Relaxed structures: F-43m InAs(110) on Fm-3m NaI(100)

3 cells of InAs(110) on 4 of NaI(100), with [001] along [001]; the film is strained by +4.8% and −1.2% in the plane and −1.8% along its normal. The learned potential PET-MAD placed the film on the substrate, for up to three pairs of terminations. DFT then relaxed up to 6 Å on each side of the interface, with the rest of the substrate held and the rest of the film rigid, and the same atoms of each slab alone.

The interface (33 As, 24 I, 33 In and 24 Na atoms), relaxed in r2SCAN+rVV10:
114
Lattice="4.512 4.512 0 -9.0239 9.0239 0 0 0 56" pbc="T T F"
I -4.506 4.511 7.603
I 0.006 4.511 7.603
I -9.018 9.023 7.603
I -4.506 9.023 7.603
Na -2.249 2.256 7.776
Na -6.761 6.768 7.776
Na -2.249 6.768 7.776
Na -6.761 11.28 7.776
Na -4.5 4.517 10.813
Na 0.012 4.517 10.813
Na -9.012 9.028 10.813
Na -4.5 9.028 10.813
I -2.253 2.257 10.879
I -6.765 6.769 10.879
I -2.253 6.769 10.879
I -6.765 11.281 10.879
I 0 0 14.036
Na -2.256 2.256 14.036
Na 2.256 2.256 14.036
I -4.512 4.512 14.036
I 0 4.512 14.036
Na -6.768 6.768 14.036
Na -2.256 6.768 14.036
I -4.512 9.024 14.036
Na 0 0 17.226
I -2.256 2.256 17.226
I 2.256 2.256 17.226
Na -4.512 4.512 17.226
Na 0 4.512 17.226
I -6.768 6.768 17.226
I -2.256 6.768 17.226
Na -4.512 9.024 17.226
Na -2.245 2.26 20.325
Na -6.768 11.273 20.345
I 4.483 4.535 20.397
Na -2.263 6.761 20.351
I -4.511 9.022 20.414
I 0.022 8.991 20.401
I 0.007 4.521 20.533
Na -6.764 6.764 20.504
I -2.306 6.773 23.402
I -6.766 11.236 23.383
Na -0.04 9 23.485
Na -4.537 13.483 23.484
Na -4.504 9.037 23.718
I -6.764 6.769 23.84
Na 0.002 4.527 24.047
I -2.235 2.246 24.526
As -4.682 8.779 26.84
As 1.28 2.782 26.878
As -1.645 5.71 26.878
In -1.243 3.188 27.447
In -4.093 6.33 27.521
In -7.133 9.357 27.525
In 2.3 3.751 29.111
In -0.673 6.737 29.107
In -3.637 9.816 29.059
As 1.937 6.363 29.224
As -1.022 9.392 29.156
As -4.069 12.429 29.16
As -4.773 8.692 31.224
As 1.23 2.641 31.279
In -1.401 3.034 31.303
As -1.794 5.666 31.272
In -4.424 6.051 31.294
In -7.413 9.037 31.296
In 2.343 3.779 33.384
As 1.964 6.408 33.384
In -0.665 6.787 33.384
As -1.044 9.416 33.384
In -3.673 9.795 33.384
As -4.052 12.424 33.384
As 1.212 2.648 35.499
In -1.417 3.027 35.498
As -1.796 5.656 35.499
In -4.425 6.035 35.498
As -4.804 8.664 35.499
In -7.433 9.043 35.498
In 2.343 3.779 37.613
As 1.964 6.408 37.613
In -0.665 6.787 37.613
As -1.044 9.416 37.613
In -3.673 9.795 37.613
As -4.052 12.424 37.613
As 1.212 2.648 39.727
In -1.417 3.027 39.727
As -1.796 5.656 39.727
In -4.425 6.035 39.727
As -4.804 8.664 39.727
In -7.433 9.043 39.727
In 2.343 3.779 41.841
As 1.964 6.408 41.842
In -0.665 6.787 41.841
As -1.044 9.416 41.842
In -3.673 9.795 41.841
As -4.052 12.424 41.842
In -1.398 3.037 43.92
In -4.406 6.045 43.92
In -7.414 9.053 43.92
As 1.24 2.667 43.979
As -1.768 5.675 43.979
As -4.776 8.682 43.979
As 1.968 6.392 46.044
As -1.04 9.4 46.044
As -4.048 12.408 46.044
In 2.353 3.769 46.155
In -0.655 6.777 46.155
In -3.663 9.785 46.155
In -1.095 3.328 47.659
In -4.103 6.336 47.659
In -7.111 9.344 47.659
As 1.342 2.754 48.397
As -1.666 5.762 48.397
As -4.674 8.77 48.397

The strained slab of F-43m InAs(110) alone (33 As and 33 In atoms), relaxed in r2SCAN+rVV10:
66
Lattice="4.512 4.512 0 -9.0239 9.0239 0 0 0 35.84" pbc="T T F"
As 1.341 2.754 7.137
As -1.666 5.762 7.137
As -4.675 8.77 7.137
In -1.095 3.328 7.875
In -4.103 6.336 7.876
In -7.111 9.344 7.876
In 2.353 3.769 9.379
In -0.655 6.777 9.379
In -3.663 9.785 9.379
As 1.967 6.392 9.49
As -1.041 9.4 9.49
As -4.049 12.408 9.49
As 1.24 2.666 11.554
In -1.398 3.038 11.613
As -1.768 5.674 11.554
In -4.406 6.045 11.613
As -4.776 8.682 11.554
In -7.414 9.053 11.613
In 2.343 3.779 13.69
As 1.964 6.408 13.69
In -0.665 6.787 13.69
As -1.044 9.416 13.69
In -3.673 9.795 13.69
As -4.052 12.424 13.69
As 1.212 2.648 15.805
In -1.417 3.027 15.804
As -1.796 5.656 15.805
In -4.425 6.035 15.804
As -4.804 8.664 15.805
In -7.433 9.043 15.804
In 2.343 3.779 17.919
As 1.964 6.408 17.919
In -0.665 6.787 17.919
As -1.044 9.416 17.919
In -3.673 9.795 17.919
As -4.052 12.424 17.919
As 1.212 2.648 20.034
In -1.417 3.027 20.033
As -1.796 5.656 20.034
In -4.425 6.035 20.033
As -4.804 8.664 20.034
In -7.433 9.043 20.033
In 2.343 3.779 22.148
As 1.964 6.408 22.148
In -0.665 6.787 22.148
As -1.044 9.416 22.148
In -3.673 9.795 22.148
As -4.052 12.424 22.148
In -1.398 3.037 24.226
In -4.406 6.045 24.226
In -7.414 9.053 24.226
As 1.24 2.667 24.285
As -1.768 5.675 24.285
As -4.776 8.682 24.285
As 1.968 6.392 26.35
As -1.04 9.4 26.35
As -4.048 12.408 26.35
In 2.353 3.769 26.461
In -0.655 6.777 26.461
In -3.663 9.785 26.461
In -1.095 3.328 27.965
In -4.103 6.336 27.965
In -7.111 9.344 27.965
As 1.342 2.754 28.703
As -1.666 5.762 28.703
As -4.674 8.77 28.703
